Relaxed crystal structures

Si3N4 (R3c), relaxed in r2SCAN:
{"group": "R3c", "cell": {"a": 7.823, "c": 8.148}, "sites": [["Si", "18b", 0.2468, 0.1813, 0], ["N", "18b", 0.3491, 0.0296, 0.0115], ["N", "6a", 0, 0, -0.0201]]}

Si3N4 (P-6), relaxed in r2SCAN:
{"group": "P-6", "cell": {"a": 7.686, "c": 8.559}, "sites": [["Si", "3j", 0.0729, 0.5014, 0], ["Si", "6l", 0.2514, 0.1674, 0.1657], ["Si", "6l", 0.5089, 0.0761, 0.3352], ["Si", "3k", 0.1637, 0.2581, 0.5], ["N", "1c", "1/3", "2/3", 0], ["N", "3j", 0.3256, 0.314, 0], ["N", "2g", 0, 0, 0.1644], ["N", "6l", 0.3716, 0.0239, 0.1649], ["N", "2i", "2/3", "1/3", 0.342], ["N", "6l", 0.313, 0.317, 0.3319], ["N", "1b", 0, 0, 0.5], ["N", "3k", 0.0232, 0.3807, 0.5]]}

Si3N4 (P3), relaxed in r2SCAN:
{"group": "P3", "cell": {"a": 7.692, "c": 8.542}, "sites": [["Si", "3d", 0.1705, 0.2515, 0.966], ["Si", "3d", 0.5088, 0.08, 0.1101], ["Si", "3d", 0.2533, 0.1668, 0.2964], ["Si", "3d", 0.0716, 0.5057, 0.4477], ["Si", "3d", 0.2589, 0.1615, 0.6325], ["Si", "3d", 0.0797, 0.5113, 0.7833], ["N", "3d", 0.0409, 0.3831, 0.9579], ["N", "3d", 0.3183, 0.3163, 0.131], ["N", "3d", 0.3833, 0.0359, 0.2875], ["N", "3d", 0.325, 0.309, 0.4642], ["N", "3d", 0.3736, 0.0141, 0.6202], ["N", "3d", 0.322, 0.3126, 0.7989], ["N", "1a", 0, 0, 0.967], ["N", "1c", "2/3", "1/3", 0.077], ["N", "1a", 0, 0, 0.2967], ["N", "1b", "1/3", "2/3", 0.4308], ["N", "1a", 0, 0, 0.6338], ["N", "1b", "1/3", "2/3", 0.7636]]}
